Relaxed point defects in CoSi2 (Fm-3m)

Each is one defect in a periodic cell, named by the atoms that it adds and removes. Nearby atoms may have rearranged, and its site needn't be the most stable one. Unless it was free, the lattice is the bulk crystal's, which may come from another functional.

P in place of one Co atom (Co19PSi40), relaxed in r2SCAN:
60
Lattice="-2.6575 5.315 7.9724 7.9724 5.315 2.6575 2.6575 5.315 -7.9724" pbc="T T T"
Si 4.079 6.722 -6.552
Si 1.327 3.981 -3.951
Si 1.327 6.649 -3.951
Si 3.989 6.64 -3.955
Si 6.612 9.305 -3.984
Si 9.209 9.223 -3.894
Co 5.315 7.972 -2.657
Co 7.989 10.63 -2.661
Co 2.655 5.315 -2.647
Si 6.641 6.64 -1.36
Si 1.421 9.223 -1.421
Si 1.329 4.001 -1.32
Si 3.985 3.982 -1.32
Si 1.329 6.629 -1.32
Si 3.985 6.648 -1.32
Si 4.018 9.305 -1.331
Si 6.653 9.297 -1.328
Si 6.653 11.963 -1.328
P 0 0 0
Co 2.637 2.629 0
Co 0 5.315 0
Co 5.319 5.315 0.017
Co 7.973 7.944 0.02
Co 2.637 8.001 0
Co 5.326 10.63 0.003
Co 7.973 13.316 0.02
Si 6.551 6.722 1.237
Si 1.32 4.001 1.329
Si 3.951 3.981 1.327
Si 1.32 6.629 1.329
Si 3.951 6.649 1.327
Si 4.022 9.296 1.33
Si 6.652 9.316 1.328
Si 6.652 11.944 1.328
Si 4.022 11.964 1.33
Si 1.421 9.223 1.421
Co 0 2.629 2.637
Co 0 8.001 2.637
Co 2.654 10.63 2.641
Co 2.647 5.315 2.655
Co 5.335 7.944 2.657
Co 5.335 13.316 2.657
Si 1.32 3.982 3.985
Si 1.32 6.648 3.985
Si 3.955 6.64 3.989
Si 1.331 9.305 4.018
Si 3.987 9.297 3.977
Si 6.643 9.316 3.977
Si 6.643 11.944 3.977
Si 3.987 11.963 3.977
Si 6.552 6.722 4.079
Co -0.017 5.315 5.319
Co 2.657 7.972 5.315
Co 5.318 10.63 5.304
Si 1.36 6.64 6.641
Si -1.237 6.722 6.551
Si 3.984 9.305 6.612
Si 6.645 9.296 6.608
Si 6.645 11.964 6.608
Si 3.894 9.223 9.209

P in place of one Si atom (Co20PSi39), relaxed in r2SCAN:
60
Lattice="-2.6575 5.315 7.9724 7.9724 5.315 2.6575 2.6575 5.315 -7.9724" pbc="T T T"
Co 2.695 5.356 -7.936
P 3.986 6.644 -6.644
Si 1.337 6.641 -3.986
Si 6.646 9.302 -3.982
Si 9.309 9.315 -3.981
Si 3.982 6.638 -3.944
Co 5.32 7.967 -2.654
Co 7.969 10.636 -2.653
Co 2.653 5.304 -2.641
Si 1.323 3.973 -1.321
Si 3.971 3.972 -1.304
Si 1.33 6.645 -1.326
Si 3.991 6.637 -1.318
Si 6.644 6.631 -1.329
Si 1.334 9.31 -1.325
Si 3.991 9.3 -1.331
Si 6.644 9.301 -1.329
Si 9.297 9.3 -1.327
Si 6.644 11.971 -1.329
Co 2.621 2.616 0.038
Co 5.317 5.305 0.014
Co 2.66 7.972 -0.002
Co 7.968 7.967 -0.003
Co 5.318 10.636 -0.005
Co 7.987 13.298 -0.002
Si 1.329 4.018 1.329
Si 3.982 3.977 1.334
Si 1.329 6.644 1.329
Si 3.984 6.642 1.33
Si 6.643 6.646 1.337
Si 1.329 9.269 1.329
Si 3.979 9.315 1.323
Si 6.641 9.302 1.324
Si 4.028 11.964 1.333
Si 6.655 11.966 1.324
Co 0.036 2.616 2.62
Co 2.62 10.671 2.621
Co 2.659 5.315 2.66
Co -0.003 7.972 2.659
Co 5.299 7.983 2.653
Co 7.971 10.63 2.655
Co 5.331 13.298 2.662
Si -1.314 3.972 3.961
Si 1.334 3.973 3.979
Si 1.328 6.645 3.984
Si 6.602 6.649 3.982
Si 3.975 6.651 3.991
Si 1.324 9.31 3.982
Si 3.961 9.316 3.971
Si 6.648 9.292 3.981
Si 3.987 11.961 3.978
Si 6.646 11.957 3.985
Co 0.005 5.304 5.299
Co 2.643 7.983 5.317
Co 5.313 10.62 5.301
Si -1.324 6.638 6.602
Si 1.321 6.641 6.643
Si 3.986 9.301 6.644
Si 6.639 11.952 6.633
Si 4.011 9.316 9.316
